Relaxed structures from a DFT study of SiCl2 adsorbed on bare Rh(111)

They can include metastable forms and reference structures, such as a clean host or a free molecule. Learned potentials proposed many of the starting structures, and made any amorphous part.

A slab (Cl2Rh64Si), relaxed in r2SCAN+rVV10 with the first 32 atoms held:
67
Lattice="10.7142 0 0 -5.3571 9.2788 0 0 0 27" pbc="T T F"
Rh 0 1.546 5
Rh 2.679 1.546 5
Rh 5.357 1.546 5
Rh 8.036 1.546 5
Rh -1.339 3.866 5
Rh 1.339 3.866 5
Rh 4.018 3.866 5
Rh 6.696 3.866 5
Rh -2.679 6.186 5
Rh 0 6.186 5
Rh 2.679 6.186 5
Rh 5.357 6.186 5
Rh -4.018 8.506 5
Rh -1.339 8.506 5
Rh 1.339 8.506 5
Rh 4.018 8.506 5
Rh 1.339 0.773 7.187
Rh 4.018 0.773 7.187
Rh 6.696 0.773 7.187
Rh 9.375 0.773 7.187
Rh 0 3.093 7.187
Rh 2.679 3.093 7.187
Rh 5.357 3.093 7.187
Rh 8.036 3.093 7.187
Rh -1.339 5.413 7.187
Rh 1.339 5.413 7.187
Rh 4.018 5.413 7.187
Rh 6.696 5.413 7.187
Rh -2.679 7.732 7.187
Rh 0 7.732 7.187
Rh 2.679 7.732 7.187
Rh 5.357 7.732 7.187
Rh 2.674 0.003 9.344
Rh 5.357 0.008 9.328
Rh 10.706 0.007 9.328
Rh 1.329 2.319 9.338
Rh 4.02 2.319 9.337
Rh -0.006 4.644 9.337
Rh 5.354 4.643 9.339
Rh 8.031 4.638 9.331
Rh 2.674 4.653 9.339
Rh -1.34 6.964 9.335
Rh 1.342 6.965 9.336
Rh 4.008 6.964 9.333
Rh 6.689 6.964 9.334
Rh 6.703 2.309 9.354
Rh 9.362 2.309 9.358
Rh 2.673 9.277 9.358
Rh 0.017 1.555 11.486
Rh 2.668 1.555 11.489
Rh 5.32 1.559 11.486
Rh -1.339 3.881 11.483
Rh 1.336 3.873 11.488
Rh 4.005 3.878 11.489
Rh 6.682 3.883 11.484
Rh -2.685 6.187 11.483
Rh -0.017 6.185 11.494
Rh 2.671 6.179 11.506
Rh 5.355 6.182 11.493
Rh -4.018 8.509 11.494
Rh -1.355 8.505 11.492
Rh 8.026 1.586 11.587
Rh 1.266 8.493 11.553
Rh 4.076 8.487 11.555
Si 2.669 8.687 13.319
Cl 8.015 1.448 14.079
Cl 2.654 7.596 15.056

A slab (Cl2Rh64Si), relaxed in r2SCAN+rVV10 with the first 32 atoms held:
67
Lattice="10.7142 0 0 -5.3571 9.2788 0 0 0 27" pbc="T T F"
Rh 0 1.546 5
Rh 2.679 1.546 5
Rh 5.357 1.546 5
Rh 8.036 1.546 5
Rh -1.339 3.866 5
Rh 1.339 3.866 5
Rh 4.018 3.866 5
Rh 6.696 3.866 5
Rh -2.679 6.186 5
Rh 0 6.186 5
Rh 2.679 6.186 5
Rh 5.357 6.186 5
Rh -4.018 8.506 5
Rh -1.339 8.506 5
Rh 1.339 8.506 5
Rh 4.018 8.506 5
Rh 1.339 0.773 7.187
Rh 4.018 0.773 7.187
Rh 6.696 0.773 7.187
Rh 9.375 0.773 7.187
Rh 0 3.093 7.187
Rh 2.679 3.093 7.187
Rh 5.357 3.093 7.187
Rh 8.036 3.093 7.187
Rh -1.339 5.413 7.187
Rh 1.339 5.413 7.187
Rh 4.018 5.413 7.187
Rh 6.696 5.413 7.187
Rh -2.679 7.732 7.187
Rh 0 7.732 7.187
Rh 2.679 7.732 7.187
Rh 5.357 7.732 7.187
Rh 8.032 0.007 9.338
Rh 10.711 0.003 9.342
Rh 1.332 2.328 9.335
Rh 4.015 2.324 9.332
Rh 6.699 2.332 9.342
Rh 9.37 2.318 9.321
Rh -2.675 4.648 9.346
Rh 2.67 4.643 9.338
Rh 5.365 4.641 9.339
Rh 4.016 6.961 9.339
Rh 6.687 6.962 9.321
Rh -2.678 9.275 9.334
Rh -0.007 9.277 9.337
Rh -0.01 4.649 9.352
Rh -1.342 6.952 9.356
Rh 1.326 6.957 9.353
Rh -0.006 1.548 11.491
Rh 8.033 1.546 11.488
Rh 2.676 1.553 11.482
Rh 5.354 1.556 11.489
Rh -1.321 3.82 11.547
Rh 1.356 3.855 11.493
Rh 4.021 3.871 11.487
Rh 6.674 3.865 11.52
Rh 2.685 6.191 11.487
Rh 5.343 6.198 11.486
Rh -4.025 8.517 11.489
Rh -1.351 8.54 11.494
Rh 1.341 8.52 11.483
Rh 4.011 8.513 11.491
Rh -2.725 6.237 11.556
Rh 0.023 6.204 11.583
Si -1.909 5.089 13.326
Cl -0.148 6.117 14.088
Cl 7.849 4.526 15.048

A slab (Cl2Rh64Si), relaxed in r2SCAN+rVV10 with the first 32 atoms held:
67
Lattice="10.7142 0 0 -5.3571 9.2788 0 0 0 27" pbc="T T F"
Rh 0 1.546 5
Rh 2.679 1.546 5
Rh 5.357 1.546 5
Rh 8.036 1.546 5
Rh -1.339 3.866 5
Rh 1.339 3.866 5
Rh 4.018 3.866 5
Rh 6.696 3.866 5
Rh -2.679 6.186 5
Rh 0 6.186 5
Rh 2.679 6.186 5
Rh 5.357 6.186 5
Rh -4.018 8.506 5
Rh -1.339 8.506 5
Rh 1.339 8.506 5
Rh 4.018 8.506 5
Rh 1.339 0.773 7.187
Rh 4.018 0.773 7.187
Rh 6.696 0.773 7.187
Rh 9.375 0.773 7.187
Rh 0 3.093 7.187
Rh 2.679 3.093 7.187
Rh 5.357 3.093 7.187
Rh 8.036 3.093 7.187
Rh -1.339 5.413 7.187
Rh 1.339 5.413 7.187
Rh 4.018 5.413 7.187
Rh 6.696 5.413 7.187
Rh -2.679 7.732 7.187
Rh 0 7.732 7.187
Rh 2.679 7.732 7.187
Rh 5.357 7.732 7.187
Rh 2.685 0.008 9.328
Rh 8.027 0.007 9.329
Rh 10.712 0 9.337
Rh 1.342 2.32 9.341
Rh 4.016 2.311 9.333
Rh 6.694 2.313 9.337
Rh -2.681 4.642 9.338
Rh -0.009 4.648 9.337
Rh 2.672 4.641 9.34
Rh 5.356 4.636 9.333
Rh -1.335 6.966 9.342
Rh 4.014 6.962 9.33
Rh 5.352 0.001 9.354
Rh 9.365 2.333 9.37
Rh -3.999 6.952 9.361
Rh 1.313 6.956 9.364
Rh -0.003 1.535 11.49
Rh 2.648 1.56 11.49
Rh 8.044 1.551 11.492
Rh -1.34 3.82 11.524
Rh 1.367 3.856 11.488
Rh 4.01 3.881 11.491
Rh 6.659 3.865 11.491
Rh -2.73 6.209 11.537
Rh 0.031 6.184 11.529
Rh 2.69 6.181 11.493
Rh 5.339 6.191 11.484
Rh -4.037 8.517 11.492
Rh -1.407 8.505 11.548
Rh 4.025 8.511 11.491
Rh 5.347 1.628 11.558
Rh 1.419 8.473 11.553
Si 5.372 0.006 13.15
Cl -1.376 5.37 13.357
Cl 0.004 9.248 15.183

A slab (Cl2Rh64Si), relaxed in rev-vdW-DF2 with the first 32 atoms held:
67
Lattice="10.7806 0 0 -5.3903 9.3363 0 0 0 27.1674" pbc="T T F"
Rh 0 1.556 5.031
Rh 2.696 1.556 5.031
Rh 5.39 1.556 5.031
Rh 8.086 1.556 5.031
Rh -1.347 3.89 5.031
Rh 1.347 3.89 5.031
Rh 4.043 3.89 5.031
Rh 6.737 3.89 5.031
Rh -2.696 6.224 5.031
Rh 0 6.224 5.031
Rh 2.696 6.224 5.031
Rh 5.39 6.224 5.031
Rh -4.043 8.559 5.031
Rh -1.347 8.559 5.031
Rh 1.347 8.559 5.031
Rh 4.043 8.559 5.031
Rh 1.347 0.778 7.232
Rh 4.043 0.778 7.232
Rh 6.737 0.778 7.232
Rh 9.433 0.778 7.232
Rh 0 3.112 7.232
Rh 2.696 3.112 7.232
Rh 5.39 3.112 7.232
Rh 8.086 3.112 7.232
Rh -1.347 5.447 7.232
Rh 1.347 5.447 7.232
Rh 4.043 5.447 7.232
Rh 6.738 5.447 7.232
Rh -2.696 7.78 7.232
Rh 0 7.78 7.232
Rh 2.696 7.78 7.232
Rh 5.39 7.78 7.232
Rh 2.69 0.003 9.402
Rh 5.389 0.008 9.39
Rh 10.772 0.006 9.389
Rh 1.337 2.335 9.397
Rh 4.043 2.335 9.396
Rh 6.743 2.325 9.414
Rh 9.419 2.324 9.417
Rh -0.007 4.673 9.396
Rh 2.69 4.681 9.399
Rh 5.386 4.672 9.398
Rh 8.08 4.668 9.392
Rh -1.35 7.008 9.396
Rh 1.349 7.008 9.397
Rh 4.033 7.007 9.395
Rh 6.73 7.008 9.395
Rh 2.689 9.335 9.417
Rh 0.016 1.565 11.558
Rh 2.685 1.564 11.561
Rh 5.354 1.568 11.559
Rh -1.348 3.905 11.555
Rh 1.343 3.897 11.561
Rh 4.03 3.901 11.561
Rh 6.723 3.907 11.557
Rh -2.702 6.226 11.556
Rh -0.017 6.223 11.566
Rh 2.687 6.217 11.578
Rh 5.389 6.22 11.565
Rh 1.275 8.545 11.622
Rh 4.101 8.54 11.624
Rh -4.042 8.562 11.566
Rh -1.364 8.559 11.564
Rh 8.076 1.595 11.651
Si 2.687 8.701 13.41
Cl 8.062 1.426 14.159
Cl 2.689 7.609 15.162

A slab (Cl2Rh64Si), relaxed in vdW-DF2 with the first 32 atoms held:
67
Lattice="11.1738 0 0 -5.5869 9.6768 0 0 0 28.1583" pbc="T T F"
Rh 0 1.612 5.215
Rh 2.794 1.612 5.215
Rh 5.587 1.612 5.215
Rh 8.381 1.612 5.215
Rh -1.396 4.032 5.215
Rh 1.396 4.032 5.215
Rh 4.19 4.032 5.215
Rh 6.983 4.032 5.215
Rh -2.794 6.451 5.215
Rh 0 6.451 5.215
Rh 2.794 6.451 5.215
Rh 5.587 6.451 5.215
Rh -4.19 8.871 5.215
Rh -1.396 8.871 5.215
Rh 1.396 8.871 5.215
Rh 4.19 8.871 5.215
Rh 1.396 0.806 7.495
Rh 4.19 0.806 7.495
Rh 6.983 0.806 7.495
Rh 9.777 0.806 7.495
Rh 0 3.226 7.495
Rh 2.794 3.226 7.495
Rh 5.587 3.226 7.495
Rh 8.381 3.226 7.495
Rh -1.396 5.645 7.495
Rh 1.396 5.645 7.495
Rh 4.19 5.645 7.495
Rh 6.983 5.645 7.495
Rh -2.794 8.064 7.495
Rh 0 8.064 7.495
Rh 2.794 8.064 7.495
Rh 5.587 8.064 7.495
Rh 2.788 0.002 9.743
Rh 5.589 0.004 9.73
Rh 11.162 0.003 9.73
Rh 1.387 2.416 9.734
Rh 4.191 2.417 9.734
Rh -0.005 4.845 9.735
Rh 5.581 4.843 9.736
Rh 8.375 4.84 9.729
Rh 2.788 4.85 9.734
Rh -1.398 7.263 9.733
Rh 1.399 7.267 9.736
Rh 4.18 7.267 9.733
Rh 6.975 7.264 9.733
Rh 6.99 2.408 9.752
Rh 9.763 2.407 9.755
Rh 2.787 9.672 9.761
Rh 0.015 1.621 11.974
Rh 2.784 1.619 11.981
Rh 5.552 1.624 11.975
Rh 1.393 4.035 11.979
Rh 4.178 4.041 11.979
Rh -1.393 4.051 11.974
Rh 6.967 4.053 11.974
Rh 2.787 6.43 11.982
Rh 5.585 6.448 11.986
Rh -2.8 6.454 11.975
Rh -0.018 6.452 11.986
Rh -4.194 8.873 11.988
Rh -1.407 8.869 11.987
Rh 8.368 1.674 12.054
Rh 1.328 8.857 12.089
Rh 4.244 8.852 12.088
Si 2.787 9.007 13.903
Cl 8.366 1.347 14.783
Cl 2.777 7.778 15.605

A slab (Cl2Rh64Si), relaxed in rev-vdW-DF2 with the first 32 atoms held:
67
Lattice="10.7806 0 0 -5.3903 9.3363 0 0 0 27.1674" pbc="T T F"
Rh 0 1.556 5.031
Rh 2.696 1.556 5.031
Rh 5.39 1.556 5.031
Rh 8.086 1.556 5.031
Rh -1.347 3.89 5.031
Rh 1.347 3.89 5.031
Rh 4.043 3.89 5.031
Rh 6.737 3.89 5.031
Rh -2.696 6.224 5.031
Rh 0 6.224 5.031
Rh 2.696 6.224 5.031
Rh 5.39 6.224 5.031
Rh -4.043 8.559 5.031
Rh -1.347 8.559 5.031
Rh 1.347 8.559 5.031
Rh 4.043 8.559 5.031
Rh 1.347 0.778 7.232
Rh 4.043 0.778 7.232
Rh 6.737 0.778 7.232
Rh 9.433 0.778 7.232
Rh 0 3.112 7.232
Rh 2.696 3.112 7.232
Rh 5.39 3.112 7.232
Rh 8.086 3.112 7.232
Rh -1.347 5.447 7.232
Rh 1.347 5.447 7.232
Rh 4.043 5.447 7.232
Rh 6.738 5.447 7.232
Rh -2.696 7.78 7.232
Rh 0 7.78 7.232
Rh 2.696 7.78 7.232
Rh 5.39 7.78 7.232
Rh 2.699 0.009 9.39
Rh 5.384 0.002 9.414
Rh 8.077 0.007 9.39
Rh 10.778 0.001 9.395
Rh 1.349 2.335 9.399
Rh 4.04 2.327 9.395
Rh 6.735 2.328 9.398
Rh 9.423 2.348 9.427
Rh -0.009 4.676 9.399
Rh 2.688 4.671 9.398
Rh 5.387 4.666 9.393
Rh 8.082 4.672 9.399
Rh -4.027 6.995 9.419
Rh -1.345 7.009 9.404
Rh 1.321 7 9.422
Rh 4.038 7.005 9.39
Rh -0.003 1.545 11.562
Rh 2.664 1.57 11.563
Rh 5.38 1.637 11.626
Rh 8.094 1.56 11.564
Rh -1.349 3.845 11.595
Rh 1.374 3.879 11.56
Rh 4.034 3.905 11.563
Rh 6.702 3.889 11.562
Rh -2.747 6.247 11.607
Rh 0.031 6.224 11.599
Rh 2.707 6.219 11.565
Rh 5.372 6.229 11.557
Rh 1.427 8.525 11.621
Rh -4.062 8.57 11.564
Rh -1.417 8.558 11.615
Rh 4.05 8.563 11.563
Si 5.403 0.005 13.234
Cl -1.383 5.41 13.431
Cl -0.002 9.299 15.284

A slab (Cl2Rh64Si), relaxed in vdW-DF2 with the first 32 atoms held:
67
Lattice="11.1738 0 0 -5.5869 9.6768 0 0 0 28.1583" pbc="T T F"
Rh 0 1.612 5.215
Rh 2.794 1.612 5.215
Rh 5.587 1.612 5.215
Rh 8.381 1.612 5.215
Rh -1.396 4.032 5.215
Rh 1.396 4.032 5.215
Rh 4.19 4.032 5.215
Rh 6.983 4.032 5.215
Rh -2.794 6.451 5.215
Rh 0 6.451 5.215
Rh 2.794 6.451 5.215
Rh 5.587 6.451 5.215
Rh -4.19 8.871 5.215
Rh -1.396 8.871 5.215
Rh 1.396 8.871 5.215
Rh 4.19 8.871 5.215
Rh 1.396 0.806 7.495
Rh 4.19 0.806 7.495
Rh 6.983 0.806 7.495
Rh 9.777 0.806 7.495
Rh 0 3.226 7.495
Rh 2.794 3.226 7.495
Rh 5.587 3.226 7.495
Rh 8.381 3.226 7.495
Rh -1.396 5.645 7.495
Rh 1.396 5.645 7.495
Rh 4.19 5.645 7.495
Rh 6.983 5.645 7.495
Rh -2.794 8.064 7.495
Rh 0 8.064 7.495
Rh 2.794 8.064 7.495
Rh 5.587 8.064 7.495
Rh 2.799 0.009 9.724
Rh 8.37 0.008 9.725
Rh 11.171 0 9.733
Rh 1.398 2.42 9.734
Rh 4.189 2.41 9.731
Rh 6.979 2.411 9.736
Rh -2.796 4.843 9.739
Rh -0.01 4.847 9.735
Rh 2.786 4.841 9.736
Rh 5.585 4.836 9.729
Rh -1.394 7.266 9.743
Rh 4.186 7.262 9.727
Rh 5.58 0.003 9.759
Rh -1.407 2.44 9.773
Rh -4.166 7.248 9.767
Rh 1.364 7.255 9.769
Rh -0.001 1.599 11.981
Rh 2.759 1.629 11.976
Rh 8.392 1.616 11.978
Rh -1.397 3.971 12.019
Rh 1.428 4.02 11.974
Rh 4.182 4.047 11.985
Rh 6.941 4.029 11.979
Rh 0.044 6.449 12.01
Rh 2.809 6.444 11.987
Rh -2.859 6.483 12.036
Rh 5.566 6.455 11.976
Rh -4.209 8.887 11.987
Rh 4.202 8.876 11.983
Rh 5.574 1.708 12.075
Rh 1.495 8.83 12.07
Rh -1.475 8.871 12.055
Si 5.602 0.001 13.663
Cl -1.446 5.597 13.956
Cl 0.008 9.623 15.744
